Relaxed structures: In0.3125Ga0.6875Sb/In0.375Al0.625Sb on InAs(001)

Each layer is strained to the substrate's lattice, and an alloy is one quasirandom cell.

A superlattice of the two layers (Al15Ga15In18Sb48), relaxed in r2SCAN:
96
Lattice="8.6069 0 0 0 8.6069 0 0 0 38.6854" pbc="T T T"
In 0.035 4.372 0.801
In 0.043 8.523 0.8
In 4.266 8.541 0.806
Ga 4.267 4.373 0.863
Sb 6.383 4.414 2.407
Sb 2.22 4.331 2.534
Sb 6.46 8.487 2.478
Sb 2.153 8.587 2.609
In 6.454 2.164 4.036
Ga 2.171 2.171 4.087
Ga 2.164 6.439 4.125
Ga 6.443 6.431 4.071
Sb 4.33 6.447 5.631
Sb 8.581 6.435 5.614
Sb 4.24 2.146 5.707
Sb 0.079 2.154 5.694
Ga 4.313 4.322 7.187
Ga 8.599 4.321 7.188
Ga 4.313 8.573 7.187
Ga 8.598 8.57 7.19
Sb 6.454 4.3 8.738
Sb 2.154 4.386 8.672
Sb 2.164 8.508 8.689
Sb 6.441 0.002 8.757
In 2.169 2.154 10.308
Ga 6.431 2.166 10.3
Ga 2.173 6.435 10.283
Ga 6.438 6.441 10.291
Sb 4.29 6.39 11.848
Sb 0.016 6.453 11.77
Sb 8.509 2.146 11.885
Sb 4.393 2.237 11.963
Ga 4.304 4.351 13.52
In 0.011 4.338 13.562
In 0.01 8.565 13.568
In 4.301 8.582 13.566
Sb 2.264 4.298 15.2
Sb 6.351 4.408 15.151
Sb 2.158 0.019 15.328
Sb 6.457 8.509 15.282
Ga 2.193 2.193 16.825
In 6.422 2.194 16.826
Ga 2.187 6.426 16.772
Ga 6.42 6.418 16.821
Sb 0.012 6.357 18.266
Sb 0.096 2.25 18.409
Sb 4.289 6.449 18.373
Sb 4.214 2.154 18.516
Al 0.026 4.356 19.984
Al 4.281 4.351 19.99
In 0.023 8.558 19.974
Al 4.279 8.557 19.984
Sb 6.457 4.398 21.502
Sb 2.152 4.422 21.554
Sb 2.245 8.503 21.648
Sb 6.362 8.522 21.596
In 2.185 2.187 23.209
In 6.42 2.186 23.195
Al 6.425 6.428 23.207
Al 2.181 6.43 23.265
Sb 8.592 6.451 24.734
Sb 4.318 6.358 24.836
Sb 8.602 2.149 24.881
Sb 4.307 2.247 24.984
In 4.307 8.57 26.545
In 8.601 8.562 26.55
Al 4.307 4.341 26.555
In 8.602 4.342 26.553
Sb 2.243 4.321 28.202
Sb 6.363 4.319 28.207
Sb 2.152 8.6 28.296
Sb 6.453 8.601 28.302
Al 2.177 2.183 29.788
Al 6.428 2.183 29.788
Al 2.178 6.433 29.793
Al 6.428 6.433 29.793
Sb 8.604 2.241 31.308
Sb 8.605 6.367 31.283
Sb 4.306 2.153 31.393
Sb 4.304 6.457 31.371
Al 4.308 4.32 32.931
Al 8.599 4.321 32.937
Al 4.308 8.592 32.938
In 8.6 8.592 32.959
Sb 2.154 4.371 34.461
Sb 6.45 4.382 34.487
Sb 2.256 8.542 34.579
Sb 6.348 8.532 34.603
Al 2.189 6.414 36.131
In 2.196 2.194 36.192
In 6.409 2.193 36.208
Al 6.412 6.415 36.184
Sb 0.022 6.446 37.632
Sb 4.272 6.34 37.775
Sb 0.006 2.145 37.864
Sb 4.293 2.266 38.001
